Relaxed crystal structures

Cd2AuAlS4 (Fmm2), relaxed in r2SCAN:
{"group": "Fmm2", "cell": {"a": 8.048, "b": 8.308, "c": 11.214}, "sites": [["Cd", "8b", 0.25, 0.25, 0], ["Au", "4a", 0, 0, 0.1829], ["Al", "4a", 0, 0, 0.7658], ["S", "8c", 0, 0.2324, 0.8645], ["S", "8d", 0.2171, 0, 0.6329]]}

Zn2AuAlS4 (I-42m), relaxed in r2SCAN:
{"group": "I-42m", "cell": {"a": 5.492, "c": 10.7}, "sites": [["Au", "2a", 0, 0, 0], ["Zn", "4d", 0, 0.5, 0.25], ["Al", "2b", 0, 0, 0.5], ["S", "8i", 0.2308, 0.2308, 0.3719]]}

Zn2AuAlS4 (I-42m), relaxed in PBEsol:
{"group": "I-42m", "cell": {"a": 5.439, "c": 10.714}, "sites": [["Au", "2a", 0, 0, 0], ["Zn", "4d", 0, 0.5, 0.25], ["Al", "2b", 0, 0, 0.5], ["S", "8i", 0.2339, 0.2339, 0.3718]]}
